AuHg2GaTe4 (I-42m)

AuHg2GaTe4 was modelled from CuHg2GaTe4 (I-42m; itself a constructed crystal) by replacing Cu by Au.

How was it computed?
VASP relaxed the cell in r2SCAN, with PBE PAW potentials (Ga_d, Te, Au, Hg), a 520 eV cutoff, Gaussian smearing of 0.02 eV. A copy was also relaxed with PBEsol (VASP) and the machine-learned potential PET-OMat-S.

Computing times, on virtual CPUs of a shared AMD EPYC server
Method | k-points | One run
r2SCAN (VASP) | 6×6×6 | not given
r2SCAN (GPAW) | 6×6×6 | 15 min on 8 CPUs
PBEsol (VASP) | 6×6×6 | not given
TM (VASP) | 6×6×6 | not given
PET-OMat-S | n/a | under 1 s on 1 CPU
One run is the wall time to compute the 8-atom cell from scratch, at fixed geometry with those k-points, plus any analysis of its bands, orbitals and charges, which differs between methods.

Where are the atoms?
data_AuHg2GaTe4
_symmetry_space_group_name_H-M 'I-42m'
_symmetry_Int_Tables_number 121
_cell_length_a 6.393
_cell_length_b 6.393
_cell_length_c 12.801
_cell_angle_alpha 90
_cell_angle_beta 90
_cell_angle_gamma 90
loop_
_atom_site_label
_atom_site_fract_x
_atom_site_fract_y
_atom_site_fract_z
Au1 0 0 0
Ga1 0 0 0.5
Te1 0.2444 0.2444 0.3843
Hg1 0 0.5 0.25

Ga has 4 Te at 2.66 Å; Hg has 4 Te at 2.84 Å.

What does the calculation predict?
Property | Method and value
Formation energy (eV/atom) | r2SCAN gives −0.230, PBEsol gives −0.160, PET-OMat-S gives −0.198
Volume per atom (Å³) | r2SCAN gives 32.70, PBEsol gives 31.94, PET-OMat-S gives 33.95
Bulk modulus (GPa) | PET-OMat-S gives 37

It has no band gap in r2SCAN.

What is known of its stability?
At 0 K, PET-OMat-S finds no imaginary vibration in a supercell of 64 atoms.